Relaxed structures: Nb5GaSb2

One point defect at a time was put into Nb5GaSb2: Sb-on-Ga antisite; Sb vacancy; Nb-on-Sb antisite. The perfect cell has 32 atoms. Its lattice was held, and the atoms relaxed.

Nb5GaSb2 (C2/c), relaxed in r2SCAN:
{"group": "C2/c", "cell": {"a": 11.8, "b": 10.582, "c": 5.22, "beta": 116.26}, "sites": [["Ga", "4e", 0, 0.0004, 0.75], ["Nb", "4e", 0, 0.4995, 0.25], ["Nb", "8f", 0.072, 0.22, 0.0735], ["Nb", "8f", 0.2199, 0.072, 0.7197], ["Sb", "8f", 0.1686, 0.3315, 0.6694]]}

A neutral Sb-on-Ga antisite in Nb5GaSb2 (C2/c), 32-atom cell, relaxed in r2SCAN:
32
Lattice="-5.2912 5.2912 -2.6102 -5.2912 -5.2912 -2.6102 0 0 10.4409" pbc="T T T"
Nb -6.059 -2.947 -2.614
Nb -8.199 -0.773 -2.648
Sb -7.071 1.785 -2.62
Nb -5.289 -0.001 -1.304
Nb -4.516 -2.913 -0.035
Sb -7.071 -1.778 0.001
Nb -2.346 -0.765 -0.006
Nb -8.196 0.783 0.033
Sb -3.508 1.784 -0.01
Nb -6.075 2.905 -0.038
Ga -0.003 -0.001 1.219
Nb -5.291 0.004 1.305
Sb -5.291 5.287 1.305
Ga -10.579 -0.001 1.391
Nb -6.066 -2.913 2.645
Sb -3.511 -1.778 2.609
Nb -8.236 -0.765 2.616
Nb -2.386 0.783 2.577
Sb -7.074 1.784 2.621
Nb -4.507 2.905 2.649
Nb -5.293 -0.001 3.914
Nb -4.524 -2.947 5.224
Sb -7.073 -1.788 5.22
Nb -8.238 0.759 5.221
Sb -3.511 1.785 5.23
Nb -6.054 2.951 5.225
Nb -2.383 -0.773 5.259
Ga -5.291 -5.289 6.526
Nb -5.291 -0.003 6.526
Sb -3.509 -1.788 7.831
Nb -2.345 0.759 7.83
Nb -4.528 2.951 7.826

A neutral Sb-on-Ga antisite in Nb5GaSb2 (C2/c), 32-atom cell, relaxed in PBEsol:
32
Lattice="-5.2504 5.2504 -2.5904 -5.2504 -5.2504 -2.5904 0 0 10.3614" pbc="T T T"
Nb -6.014 -2.92 -2.594
Nb -8.133 -0.769 -2.624
Sb -7.018 1.773 -2.601
Nb -5.25 -0.001 -1.294
Nb -4.479 -2.887 -0.032
Sb -7.018 -1.767 0.002
Nb -2.332 -0.761 -0.006
Nb -8.131 0.777 0.031
Sb -3.479 1.771 -0.011
Nb -6.028 2.881 -0.034
Ga -0.002 -0.001 1.211
Nb -5.25 0.004 1.295
Sb -5.25 5.247 1.295
Nb -6.022 -2.887 2.622
Sb -3.482 -1.767 2.589
Nb -8.169 -0.761 2.597
Nb -2.369 0.777 2.56
Sb -7.021 1.771 2.602
Nb -4.473 2.881 2.625
Nb -5.251 -0.001 3.885
Ga -5.249 5.249 3.969
Nb -4.487 -2.92 5.184
Sb -7.02 -1.775 5.18
Nb -2.367 -0.769 5.214
Nb -8.17 0.757 5.18
Sb -3.483 1.773 5.191
Nb -6.011 2.923 5.186
Ga -5.25 -5.248 6.476
Nb -5.25 -0.003 6.476
Sb -3.481 -1.775 7.772
Nb -2.331 0.757 7.772
Nb -4.49 2.923 7.766

A neutral Sb vacancy in Nb5GaSb2 (C2/c), 32-atom cell, relaxed in r2SCAN:
31
Lattice="-5.2912 5.2912 -2.6102 -5.2912 -5.2912 -2.6102 0 0 10.4409" pbc="T T T"
Nb -6.031 -2.95 -2.594
Nb -8.25 -0.757 -2.598
Sb -7.055 1.788 -2.612
Nb -5.308 -0.044 -1.324
Ga -5.292 5.273 -1.306
Nb -4.535 -2.968 -0.024
Nb -2.347 -0.762 0.025
Nb -8.281 0.743 -0.002
Sb -3.515 1.785 -0.04
Nb -6.081 2.967 0.004
Sb -7.092 -1.802 0.111
Nb -5.276 0.04 1.319
Nb -6.2 -3.072 2.64
Sb -3.587 -1.82 2.616
Nb -8.337 -0.849 2.643
Nb -2.324 0.731 2.596
Sb -7.086 1.774 2.627
Nb -4.539 2.97 2.578
Ga -0.018 -0.013 3.906
Ga -5.321 5.235 3.915
Nb -5.147 0.143 3.967
Nb -4.528 -3.019 5.23
Sb -7.008 -1.718 5.17
Nb -2.414 -0.674 5.185
Nb -8.277 0.78 5.224
Nb -5.926 2.851 5.232
Nb -5.159 0.134 6.477
Sb -3.447 -1.752 7.811
Nb -2.313 0.814 7.8
Nb -4.487 2.983 7.806
Ga -0.048 -0.013 9.145

A neutral Sb vacancy in Nb5GaSb2 (C2/c), 32-atom cell, relaxed in PBEsol:
31
Lattice="-5.2504 5.2504 -2.5904 -5.2504 -5.2504 -2.5904 0 0 10.3614" pbc="T T T"
Nb -5.986 -2.922 -2.584
Nb -8.181 -0.753 -2.588
Sb -7.001 1.775 -2.593
Nb -5.255 -0.03 -1.314
Ga -5.256 5.237 -1.295
Nb -4.496 -2.942 -0.017
Nb -2.336 -0.758 0.025
Nb -8.21 0.739 0.001
Sb -3.486 1.775 -0.025
Nb -6.039 2.937 0.001
Sb -7.031 -1.786 0.081
Nb -5.243 0.032 1.309
Ga -5.263 5.233 1.288
Nb -6.17 -3.047 2.609
Sb -3.564 -1.809 2.598
Nb -8.272 -0.858 2.612
Nb -2.312 0.731 2.591
Sb -7.034 1.76 2.606
Nb -4.496 2.942 2.577
Nb -5.107 0.145 3.939
Ga -5.283 5.202 3.885
Sb -6.956 -1.704 5.135
Nb -2.393 -0.675 5.146
Nb -4.493 -2.988 5.19
Nb -8.209 0.775 5.183
Nb -5.883 2.831 5.192
Nb -5.119 0.127 6.427
Nb -2.3 0.812 7.745
Sb -3.414 -1.74 7.754
Nb -4.45 2.956 7.751
Ga -0.044 -0.016 9.074

A neutral Nb-on-Sb antisite in Nb5GaSb2 (C2/c), 32-atom cell, relaxed in r2SCAN:
32
Lattice="-5.2912 5.2912 -2.6102 -5.2912 -5.2912 -2.6102 0 0 10.4409" pbc="T T T"
Nb -6.047 -2.955 -2.609
Nb -8.264 -0.777 -2.599
Sb -7.078 1.767 -2.61
Nb -5.307 -0.032 -1.318
Nb -4.536 -2.961 -0.034
Nb -2.33 -0.766 0.013
Nb -8.264 0.75 -0.046
Sb -3.507 1.773 -0.013
Nb -6.055 2.962 -0.029
Sb -7.096 -1.801 0.122
Nb -5.286 0.017 1.322
Ga -0.006 -0.001 1.306
Ga -5.304 5.272 1.289
Nb -6.033 -3.024 2.606
Sb -3.526 -1.791 2.621
Nb -8.275 -0.692 2.613
Nb -2.354 0.75 2.622
Sb -7.078 1.815 2.608
Nb -4.534 2.931 2.604
Nb -5.253 0.055 3.934
Ga -5.308 5.261 3.918
Sb -7.092 -1.8 5.101
Nb -2.374 -0.717 5.206
Nb -3.391 1.969 5.221
Nb -4.549 -2.965 5.261
Nb -8.252 0.748 5.259
Nb -5.993 2.884 5.255
Nb -5.26 0.011 6.502
Sb -3.474 -1.784 7.824
Nb -2.35 0.76 7.814
Nb -4.543 2.937 7.834
Ga -0.015 -0.012 9.149

A neutral Nb-on-Sb antisite in Nb5GaSb2 (C2/c), 32-atom cell, relaxed in PBEsol:
32
Lattice="-5.2504 5.2504 -2.5904 -5.2504 -5.2504 -2.5904 0 0 10.3614" pbc="T T T"
Nb -6.001 -2.927 -2.59
Nb -8.194 -0.772 -2.582
Sb -7.025 1.755 -2.59
Nb -5.263 -0.026 -1.307
Nb -4.497 -2.936 -0.029
Nb -2.318 -0.764 0.013
Nb -8.196 0.747 -0.034
Sb -3.478 1.762 -0.009
Nb -6.011 2.932 -0.027
Sb -7.038 -1.787 0.101
Nb -5.249 0.014 1.31
Ga -0.006 -0.002 1.295
Ga -5.263 5.229 1.281
Nb -5.994 -2.998 2.588
Sb -3.497 -1.779 2.599
Nb -8.214 -0.7 2.592
Nb -2.338 0.749 2.595
Sb -7.025 1.806 2.586
Nb -4.493 2.906 2.585
Nb -5.216 0.053 3.904
Ga -5.272 5.218 3.889
Sb -7.036 -1.783 5.081
Nb -4.512 -2.94 5.216
Nb -2.372 -0.7 5.167
Nb -8.185 0.745 5.21
Nb -3.36 1.943 5.181
Nb -5.941 2.854 5.209
Nb -5.217 0.014 6.453
Sb -3.444 -1.771 7.766
Nb -2.337 0.76 7.76
Nb -4.502 2.912 7.779
Ga -0.019 -0.014 9.079
